Relaxed point defects in BaTi2O5 (C2)

Each is one defect in a periodic cell, named by the atoms that it adds and removes. Nearby atoms may have rearranged, and its site needn't be the most stable one. Unless it was free, the lattice is the bulk crystal's, which may come from another functional.

One Ba vacancy (Ba8O45Ti18, charge -2), loosely relaxed in r2SCAN:
71
Lattice="-2.1311 0 9.2322 8.4511 -5.8888 0.002 8.4511 5.8888 0.002" pbc="T T T"
O 6.438 -3.853 0.695
O 6.465 0.036 0.661
O 6.429 3.899 0.682
O 4.266 -1.917 0.917
O 12.707 0.039 0.926
O 4.255 1.998 0.912
Ti 13.122 -1.923 1.175
Ti 4.675 0.052 1.162
Ti 13.124 2.022 1.18
O 11.037 -1.934 1.474
O 2.66 0.038 1.513
O 11.044 2.004 1.48
Ti 10.815 -3.928 1.764
Ti 2.363 -1.895 1.757
Ti 10.832 0.032 1.769
O 8.965 0.06 1.926
O 8.972 -3.851 2.044
O 8.975 3.952 2.032
Ti 7.172 -4.072 2.645
Ti 7.169 3.855 2.648
O 7.22 -1.875 2.68
Ti 7.161 -0.08 2.66
O 7.219 2.029 2.676
O 15.635 0.039 2.78
O 5.176 -3.908 2.914
O 5.196 0.043 2.9
O 5.17 3.966 2.911
O 2.796 -1.936 3.443
O 2.794 1.985 3.448
O 11.205 0.02 3.465
Ba 9.623 -1.979 4.441
Ba 1.189 0 4.426
Ba 9.633 1.989 4.435
O 7.391 -3.853 4.607
O 7.387 0.058 4.613
O 7.388 3.932 4.611
Ba 5.153 -1.983 4.783
Ba 13.587 0.002 4.799
Ba 5.142 1.991 4.788
O 11.98 -1.935 5.783
O 3.574 0.02 5.759
O 11.982 1.985 5.776
O 9.601 -3.908 6.306
O 9.579 0.042 6.322
O 9.606 3.966 6.309
O -0.86 0.041 6.438
O 7.555 -1.877 6.538
O 7.556 2.029 6.545
Ti 7.605 -4.071 6.588
Ti 7.616 -0.081 6.566
Ti 7.607 3.854 6.578
O 5.805 -3.849 7.179
O 5.802 3.953 7.192
O 5.812 0.06 7.299
Ti 3.961 -3.928 7.46
Ti 12.413 -1.893 7.469
Ti 3.944 0.032 7.456
O 3.737 -1.934 7.748
O 12.116 0.038 7.709
O 3.729 2.004 7.743
Ti 1.654 -1.922 8.044
Ti 1.655 2.021 8.038
Ti 10.098 0.052 8.06
O 10.508 -1.918 8.303
O 2.067 0.039 8.294
O 10.518 1.998 8.307
O 8.335 -3.856 8.52
O 8.345 3.9 8.537
O 8.309 0.035 8.562
Ba 6.32 -2.031 9.23
Ba 6.322 2.055 9.229
